Relaxed structures from a DFT study of As on Ga's site at the Ga core of the Frank partial of vacancy type in GaAs (F-43m)

They can include metastable forms and reference structures, such as a clean host or a free molecule. Learned potentials proposed many of the starting structures, and made any amorphous part.

The defect in the dipole's cell (As309Ga307, charge -2), relaxed in r2SCAN:
616
Lattice="21.3215 -21.2769 -1.8854 20.0624 21.2769 1.9412 0 0 16.0337" pbc="T T T"
As 23.972 -2.105 -0.057
As 23.979 -11.87 0.049
Ga 26.299 -11.019 0.024
As 26.306 -8.565 0.027
Ga 21.7 -7.756 0.044
Ga 28.555 -7.562 -0.006
As 33.089 -7.475 0.021
Ga 7.866 -6.651 0.048
As 21.697 -5.316 0.037
As 28.557 -5.16 -0.015
Ga 23.997 -4.533 0.011
As 7.915 -4.179 0.036
As 35.311 -3.748 0.049
Ga 10.276 -3.625 -0.03
Ga 3.36 -2.962 0.036
As 3.507 -0.476 0.047
As 19.116 -18.348 0.101
Ga 21.499 -17.581 0.1
As 21.591 -15.118 0.076
Ga 23.948 -14.332 0.06
Ga 16.964 -14.092 0.084
As 17.01 -11.631 0.074
Ga 19.354 -10.948 0.065
Ga 12.429 -10.414 0.083
As 19.378 -8.502 0.058
As 12.443 -7.958 0.092
Ga 14.811 -7.398 0.059
Ga 35.286 -6.272 0.055
As 14.84 -4.966 0.059
Ga 17.187 -4.336 0.062
Ga 30.552 -3.7 0.147
Ga 37.657 -2.863 0.059
As 17.229 -1.917 0.085
Ga 19.545 -1.184 0.062
Ga 12.693 -0.599 0.093
As 37.74 -0.366 0.058
As 30.529 0.441 0.155
Ga 14.956 2.11 0.212
As 12.599 1.734 0.865
Ga 29.743 -1.668 1.169
As 27.342 -2.034 1.777
Ga 9.479 7.582 1.789
As 7.366 6.191 1.939
As 14.1 7.649 1.922
As 9.537 10.039 1.879
Ga 11.7 11.327 1.901
Ga 27.466 -14.274 2.035
As 27.482 -11.772 2.038
Ga 29.689 -10.589 2.017
As 22.832 -8.6 2.048
As 29.763 -8.131 2.029
Ga 25.138 -7.776 2.032
Ga 31.939 -6.837 2.047
As 25.111 -5.344 2.024
Ga 27.361 -4.43 1.961
As 31.991 -4.383 2.043
As 4.51 -3.844 2.038
Ga 6.896 -3.172 2.037
Ga 23.007 -1.273 2.035
As 7.176 -0.656 2.024
Ga 4.819 0.317 2.025
Ga 31.973 1.115 2.015
As 23.008 1.159 2.036
Ga 25.338 1.899 2.022
As 4.974 2.82 2.014
Ga 7.38 3.614 2.018
As 32.202 3.569 2.028
Ga 34.582 4.059 2.035
As 25.321 4.318 2.021
As 18.544 4.512 2.04
Ga 27.671 4.885 2.033
Ga 20.837 5.286 2.022
As 34.676 6.538 2.021
As 27.732 7.328 2.015
As 20.854 7.728 1.993
Ga 30.105 7.851 2.018
Ga 23.171 8.459 1.999
Ga 16.346 8.576 1.962
As 30.124 10.31 2.007
As 23.194 10.906 1.987
As 16.316 11.017 1.953
Ga 25.534 11.586 1.995
Ga 18.62 11.857 1.968
As 25.566 14.037 1.984
As 18.646 14.313 1.962
Ga 20.984 15.095 1.972
As 21.055 17.556 1.966
As 22.688 -18.408 2.109
Ga 17.944 -17.497 2.106
As 25.127 -15.142 2.068
As 18.071 -15.016 2.088
Ga 20.429 -14.282 2.083
As 20.482 -11.821 2.069
As 13.552 -11.337 2.078
Ga 22.816 -11.05 2.056
Ga 15.904 -10.717 2.078
As 15.923 -8.268 2.075
As 8.958 -7.578 2.061
Ga 18.271 -7.625 2.065
Ga 11.307 -6.974 2.067
As 18.293 -5.19 2.065
As 11.32 -4.49 2.071
Ga 20.61 -4.458 2.05
Ga 13.728 -4.121 2.065
Ga 34.084 -2.98 2.052
As 20.685 -2.023 2.05
As 13.692 -1.725 2.071
Ga 16.069 -1.083 2.074
As 34.103 -0.318 2.051
Ga 38.969 0.446 2.062
As 16.258 1.308 2.086
Ga 18.53 2.081 2.055
Ga 13.999 5.257 2.124
As 11.574 4.746 2.535
As 12.744 1.495 3.381
As 29.791 -1.53 3.644
As 10.855 6.885 3.662
Ga 12.905 8.278 3.904
As 12.897 10.708 3.924
Ga 26.298 -10.993 4.041
As 26.321 -8.526 4.037
As 12.446 -7.946 4.049
Ga 28.548 -7.434 4.015
As 28.577 -5.009 4.003
Ga 24.02 -4.513 4.04
Ga 30.748 -3.721 4.029
Ga 3.36 -2.965 4.034
As 24.159 -2.087 4.038
Ga 26.521 -1.287 3.985
Ga 19.548 -1.18 4.038
As 3.512 -0.48 4.005
Ga 1.175 0.394 4.003
Ga 35.382 0.501 4.044
As 26.484 1.105 4.021
Ga 21.879 1.996 4.037
Ga 15.044 2.105 4.021
As 8.556 2.614 4.046
As 35.63 3.044 4.047
Ga 3.755 3.657 4
As 21.925 4.435 4.031
Ga 24.241 5.158 4.036
Ga 17.439 5.337 4.041
As 31.22 6.946 4.035
Ga 33.585 7.48 4.031
As 24.281 7.595 4.002
As 17.446 7.77 3.986
Ga 26.621 8.249 3.995
Ga 19.744 8.574 3.997
As 26.646 10.688 3.994
As 19.756 11.023 3.978
Ga 29.017 11.237 4.008
Ga 15.137 11.765 3.956
Ga 22.083 11.783 3.987
As 15.159 14.241 3.951
As 22.127 14.242 3.978
Ga 24.478 14.957 3.989
Ga 17.474 15.122 3.963
As 17.518 17.591 3.958
Ga 19.881 18.392 3.965
As 19.987 20.87 3.956
As 19.119 -18.346 4.114
Ga 21.503 -17.581 4.115
As 21.594 -15.116 4.09
Ga 23.951 -14.326 4.077
Ga 16.956 -14.105 4.09
As 23.982 -11.859 4.062
As 17.008 -11.641 4.08
Ga 19.354 -10.949 4.074
Ga 12.436 -10.402 4.067
As 19.384 -8.5 4.068
Ga 21.709 -7.75 4.055
As 33.099 -7.501 4.064
Ga 14.81 -7.377 4.085
Ga 7.859 -6.647 4.065
Ga 35.286 -6.273 4.068
As 21.718 -5.307 4.052
As 14.833 -4.94 4.091
Ga 17.185 -4.332 4.07
As 7.899 -4.172 4.067
As 35.313 -3.744 4.068
Ga 37.657 -2.858 4.078
As 17.232 -1.913 4.055
Ga 12.697 -0.791 4.128
As 37.737 -0.359 4.067
Ga 8.246 0.112 4.149
As 30.804 0.58 4.09
As 19.57 1.253 4.082
As 28.771 4.071 4.057
As 15.175 4.498 4.083
Ga 31.148 4.49 4.063
Ga 10.265 -3.65 4.176
Ga 11.031 3.091 4.247
As 10.344 -1.229 4.812
Ga 28.717 1.751 4.797
Ga 9.563 7.342 5.786
As 9.602 9.886 5.829
Ga 29.719 -10.633 5.946
As 7.354 6.154 5.901
As 14 7.52 5.938
Ga 11.704 11.296 5.941
Ga 27.501 -14.295 6.046
As 27.497 -11.788 6.032
As 29.772 -8.155 5.987
Ga 25.153 -7.749 6.041
Ga 31.908 -6.776 6.044
As 25.154 -5.309 6.042
As 4.474 -3.858 6.047
As 20.642 -2.033 6.046
Ga 22.962 -1.282 6.013
Ga 4.67 0.339 6.035
As 22.973 1.15 6.029
Ga 25.28 1.857 6.014
As 4.957 2.822 6.003
Ga 7.38 3.606 6.019
As 25.358 4.3 6.019
Ga 27.688 5.018 6.028
Ga 20.819 5.277 6.033
As 34.665 6.515 6.038
As 27.718 7.424 6.019
As 20.865 7.722 5.996
Ga 30.109 7.873 6.032
Ga 16.258 8.508 5.98
Ga 23.18 8.461 6.002
As 30.132 10.327 6.018
As 23.195 10.906 5.992
As 16.291 10.971 5.964
Ga 25.538 11.567 6.003
Ga 18.599 11.834 5.978
As 25.565 14.024 5.996
As 18.636 14.298 5.97
Ga 20.976 15.087 5.978
As 21.053 17.551 5.97
As 22.7 -18.408 6.123
Ga 17.943 -17.497 6.117
As 25.145 -15.143 6.077
As 18.067 -15.016 6.098
Ga 20.425 -14.279 6.091
As 20.483 -11.816 6.078
As 13.536 -11.327 6.085
Ga 22.818 -11.039 6.064
Ga 15.896 -10.738 6.083
As 22.844 -8.586 6.06
As 15.921 -8.293 6.077
As 8.971 -7.584 6.067
Ga 18.265 -7.634 6.072
Ga 11.355 -7.101 6.08
As 18.285 -5.2 6.071
As 11.405 -4.672 6.084
Ga 20.601 -4.466 6.054
Ga 27.417 -4.368 6.051
As 31.933 -4.273 6.077
Ga 13.74 -4.017 6.097
Ga 6.837 -3.171 6.067
Ga 34.104 -2.974 6.084
As 13.841 -1.572 6.133
Ga 16.188 -1.039 6.071
As 6.925 -0.639 6.086
As 34.201 -0.354 6.087
Ga 38.979 0.447 6.072
Ga 32.053 0.904 6.142
As 16.057 1.364 6.126
Ga 18.395 2.098 6.067
As 32.186 3.44 6.07
Ga 34.553 4.028 6.055
As 18.514 4.525 6.063
Ga 13.904 5.073 6.07
As 27.554 -1.958 6.164
As 12.11 3.432 6.382
As 10.375 -1.193 7.338
Ga 28.63 1.768 7.279
Ga 29.479 -1.712 7.844
As 10.71 6.865 7.84
Ga 12.844 8.191 7.943
As 12.891 10.646 7.949
Ga 26.296 -11.027 8.043
As 26.299 -8.574 8.042
Ga 28.552 -7.602 8.025
As 28.542 -5.207 8.03
Ga 24.003 -4.541 8.049
Ga 10.276 -3.624 7.985
Ga 8.335 0.209 7.963
Ga 1.171 0.395 8.044
As 30.561 0.457 8.048
As 26.399 1.098 8.037
As 19.575 1.25 8.036
Ga 21.885 1.998 8.033
As 8.589 2.823 8.045
Ga 3.775 3.657 8.009
As 28.739 4.076 8.021
As 21.93 4.436 8.029
Ga 24.242 5.162 8.003
As 31.209 6.926 8.037
Ga 33.57 7.48 8.037
As 24.277 7.598 8.01
As 17.454 7.771 7.98
Ga 26.619 8.245 8.038
Ga 19.749 8.573 7.989
As 26.643 10.684 8.018
As 19.756 11.021 7.983
Ga 29.011 11.234 8.02
Ga 15.123 11.748 7.963
Ga 22.08 11.78 7.992
As 15.157 14.233 7.961
As 22.117 14.236 7.986
Ga 24.465 14.947 7.993
Ga 17.474 15.118 7.973
As 17.525 17.591 7.969
Ga 19.891 18.395 7.975
As 20.013 20.874 7.965
As 19.116 -18.35 8.123
Ga 21.498 -17.582 8.12
As 21.59 -15.119 8.094
Ga 23.946 -14.333 8.079
Ga 16.942 -14.116 8.101
As 23.976 -11.872 8.065
As 16.999 -11.649 8.091
Ga 19.345 -10.958 8.082
Ga 12.426 -10.418 8.101
As 19.375 -8.51 8.077
As 12.441 -7.961 8.109
Ga 21.698 -7.76 8.064
As 33.08 -7.456 8.059
Ga 14.808 -7.4 8.076
Ga 7.865 -6.648 8.065
Ga 35.287 -6.272 8.079
As 21.701 -5.321 8.06
As 14.837 -4.968 8.074
Ga 17.183 -4.337 8.075
As 7.914 -4.177 8.051
Ga 30.573 -3.834 8.064
As 35.313 -3.748 8.093
Ga 3.361 -2.962 8.054
Ga 37.661 -2.863 8.09
As 23.977 -2.113 8.072
As 17.216 -1.918 8.088
Ga 26.245 -1.3 8.072
Ga 19.528 -1.182 8.055
Ga 12.691 -0.597 8.102
As 3.507 -0.476 8.065
As 37.749 -0.366 8.087
Ga 35.4 0.495 8.094
As 35.632 3.033 8.06
As 15.114 4.517 8.114
Ga 31.124 4.465 8.052
Ga 17.393 5.341 8.072
Ga 14.953 2.113 8.223
Ga 10.735 4.362 8.158
As 12.597 1.735 8.878
Ga 9.48 7.584 9.797
As 14.102 7.648 9.949
As 9.537 10.041 9.881
Ga 11.697 11.338 9.934
Ga 29.699 -10.617 10.029
As 29.775 -8.164 10.044
Ga 25.158 -7.754 10.049
As 25.161 -5.308 10.046
Ga 27.431 -4.368 10.027
As 27.72 -1.944 10.018
Ga 22.881 -1.253 10.048
As 7.179 -0.656 10.041
Ga 4.822 0.317 10.041
As 22.986 1.174 10.048
Ga 25.316 1.934 10.039
As 4.976 2.819 10.03
Ga 7.381 3.614 10.034
As 25.3 4.344 10.037
Ga 27.653 4.889 10.046
Ga 20.833 5.29 10.031
As 7.367 6.191 9.953
As 34.649 6.497 10.041
As 27.728 7.331 10.03
As 20.852 7.731 10.005
Ga 30.103 7.843 10.043
Ga 23.168 8.464 10.008
Ga 16.348 8.575 9.981
As 30.122 10.305 10.027
As 23.193 10.91 10
As 16.318 11.016 9.973
Ga 25.533 11.586 10.01
Ga 18.622 11.855 9.986
As 25.566 14.038 9.999
As 18.647 14.312 9.981
Ga 20.985 15.094 9.99
As 21.056 17.556 9.985
As 22.69 -18.411 10.126
Ga 17.936 -17.503 10.124
As 25.126 -15.147 10.085
As 18.064 -15.022 10.106
Ga 20.424 -14.283 10.099
Ga 27.467 -14.282 10.05
As 20.482 -11.82 10.086
As 27.482 -11.784 10.053
As 13.54 -11.357 10.094
Ga 22.819 -11.044 10.072
Ga 15.892 -10.733 10.094
As 22.845 -8.588 10.065
As 15.913 -8.282 10.091
As 8.955 -7.576 10.076
Ga 18.26 -7.636 10.081
Ga 11.304 -6.975 10.083
Ga 31.903 -6.766 10.064
As 18.278 -5.2 10.08
As 11.317 -4.49 10.086
Ga 20.593 -4.466 10.064
As 31.893 -4.263 10.074
Ga 13.724 -4.122 10.079
As 4.513 -3.844 10.054
Ga 6.898 -3.171 10.054
Ga 34.065 -2.951 10.082
As 20.597 -2.028 10.066
As 13.679 -1.725 10.081
Ga 16.053 -1.082 10.076
As 34.083 -0.325 10.077
Ga 38.969 0.445 10.089
Ga 31.857 0.935 10.085
As 16.254 1.307 10.095
Ga 18.525 2.084 10.06
As 32.153 3.434 10.062
Ga 34.533 4.005 10.059
As 18.542 4.514 10.051
Ga 14.001 5.256 10.146
As 11.573 4.75 10.552
As 12.745 1.496 11.396
As 10.853 6.891 11.677
Ga 12.903 8.284 11.927
Ga 28.527 -7.579 12.037
As 28.52 -5.193 12.033
Ga 23.998 -4.544 12.045
As 24 -2.116 12.014
Ga 26.286 -1.316 12.004
Ga 19.481 -1.171 12.049
As 3.515 -0.481 12.022
Ga 1.178 0.391 12.021
As 26.389 1.088 12.042
Ga 21.856 2.012 12.047
Ga 15.046 2.1 12.036
Ga 3.756 3.653 12.016
As 21.913 4.447 12.045
As 31.205 6.899 12.049
Ga 33.566 7.455 12.048
As 24.274 7.613 12.017
As 17.449 7.767 12.003
Ga 26.618 8.25 12.012
Ga 19.747 8.572 12.015
As 12.894 10.717 11.952
As 26.645 10.689 12.01
As 19.759 11.021 11.996
Ga 29.015 11.24 12.023
Ga 15.139 11.765 11.975
Ga 22.085 11.782 12.004
As 15.158 14.24 11.974
As 22.129 14.24 11.995
Ga 24.48 14.957 12.006
Ga 17.474 15.119 11.984
As 17.52 17.588 11.984
Ga 19.883 18.391 11.986
As 19.987 20.869 11.978
As 19.117 -18.351 12.128
Ga 21.5 -17.587 12.129
As 21.588 -15.124 12.105
Ga 23.943 -14.34 12.092
Ga 16.938 -14.123 12.107
As 23.968 -11.878 12.078
As 16.997 -11.656 12.095
Ga 19.343 -10.961 12.09
Ga 26.282 -11.031 12.058
Ga 12.432 -10.407 12.081
As 26.289 -8.577 12.056
As 19.373 -8.513 12.083
As 12.441 -7.951 12.064
Ga 21.698 -7.764 12.07
Ga 14.804 -7.383 12.1
As 33.065 -7.441 12.085
Ga 7.859 -6.646 12.081
Ga 35.277 -6.267 12.085
As 21.697 -5.324 12.064
As 14.824 -4.946 12.106
Ga 17.174 -4.337 12.084
As 7.9 -4.171 12.084
Ga 30.557 -3.837 12.074
As 35.288 -3.744 12.088
Ga 3.364 -2.966 12.051
Ga 37.642 -2.861 12.095
As 17.184 -1.917 12.069
Ga 29.458 -1.709 12.11
Ga 12.699 -0.789 12.147
As 37.718 -0.363 12.086
As 30.545 0.451 12.112
Ga 35.355 0.495 12.079
As 19.55 1.258 12.094
As 8.557 2.614 12.062
As 35.618 3.03 12.068
As 28.73 4.063 12.074
Ga 31.118 4.426 12.083
As 15.179 4.492 12.101
Ga 24.223 5.182 12.051
Ga 17.442 5.334 12.058
Ga 10.266 -3.648 12.194
Ga 8.249 0.112 12.166
Ga 11.032 3.093 12.264
As 10.347 -1.228 12.833
Ga 28.603 1.764 12.846
Ga 9.565 7.338 13.803
As 9.607 9.882 13.85
As 27.621 -1.969 13.919
As 7.355 6.151 13.918
Ga 29.726 -10.651 13.974
As 29.785 -8.179 14.018
As 25.144 -5.317 14.049
Ga 27.406 -4.378 14.023
As 20.569 -2.036 14.046
Ga 22.862 -1.27 14.003
As 22.932 1.159 14.043
Ga 25.224 1.895 14.019
As 4.958 2.82 14.02
Ga 7.381 3.604 14.036
As 25.336 4.326 14.032
As 27.713 7.424 14.036
As 14.004 7.513 13.952
As 20.865 7.722 14.017
Ga 30.104 7.869 14.036
Ga 16.26 8.505 13.997
Ga 23.179 8.463 14.025
As 30.128 10.324 14.028
As 23.195 10.907 14.012
As 16.294 10.967 13.981
Ga 11.689 11.335 13.954
Ga 25.539 11.567 14.02
Ga 18.602 11.831 13.995
As 25.566 14.024 14.013
As 18.64 14.294 13.987
Ga 20.979 15.085 13.995
As 21.058 17.548 13.987
As 22.699 -18.409 14.138
Ga 17.941 -17.498 14.128
As 25.144 -15.147 14.093
As 18.066 -15.017 14.114
Ga 20.424 -14.281 14.106
Ga 27.501 -14.301 14.064
As 20.48 -11.819 14.095
As 27.497 -11.797 14.051
As 13.534 -11.327 14.099
Ga 22.815 -11.043 14.082
Ga 15.895 -10.739 14.098
As 22.839 -8.59 14.075
As 15.916 -8.295 14.092
Ga 25.149 -7.758 14.061
As 8.971 -7.585 14.083
Ga 18.26 -7.638 14.087
Ga 11.355 -7.102 14.096
Ga 31.881 -6.717 14.085
As 18.274 -5.205 14.085
As 11.405 -4.673 14.101
Ga 20.587 -4.471 14.067
As 31.841 -4.199 14.134
Ga 13.739 -4.018 14.115
As 4.476 -3.859 14.065
Ga 6.839 -3.171 14.085
Ga 34.057 -2.965 14.091
Ga 16.185 -1.041 14.104
As 6.927 -0.639 14.103
As 34.138 -0.357 14.099
Ga 4.672 0.337 14.052
Ga 38.975 0.442 14.085
As 16.056 1.362 14.146
Ga 18.392 2.098 14.09
As 32.144 3.356 14.081
Ga 34.511 3.991 14.073
As 18.514 4.525 14.085
Ga 27.675 5.018 14.054
Ga 13.906 5.066 14.086
Ga 20.819 5.278 14.058
As 34.644 6.486 14.054
As 13.838 -1.573 14.158
Ga 31.899 0.782 14.155
As 12.109 3.43 14.4
Ga 28.627 1.745 15.331
As 10.375 -1.193 15.36
Ga 26.231 -1.268 15.842
As 10.707 6.866 15.861
Ga 12.841 8.194 15.947
As 12.888 10.65 15.946
Ga 8.334 0.208 15.982
As 26.371 1.114 16.005
Ga 3.774 3.654 16.025
As 28.738 4.07 16.038
Ga 31.12 4.479 16.037
Ga 24.243 5.16 16.035
As 31.205 6.936 16.039
Ga 33.568 7.482 16.047
As 24.278 7.597 16.034
As 17.455 7.769 15.999
Ga 19.751 8.571 16.011
As 26.642 10.683 16.036
As 19.757 11.019 16.002
Ga 29.011 11.233 16.033
Ga 15.122 11.749 15.976
Ga 22.082 11.779 16.013
As 15.155 14.232 15.972
As 22.118 14.235 16.004
Ga 24.466 14.946 16.011
Ga 17.473 15.117 15.985
As 17.524 17.589 15.979
Ga 19.891 18.394 15.987
As 20.011 20.873 15.979
Ga 1.171 0.394 16.058
Ga 35.386 0.488 16.104
As 19.573 1.248 16.063
Ga 21.881 1.995 16.065
As 8.589 2.823 16.063
As 35.631 3.031 16.071
As 21.932 4.433 16.055
As 15.116 4.513 16.132
Ga 17.395 5.338 16.094
Ga 26.619 8.244 16.058
Ga 10.735 4.362 16.176
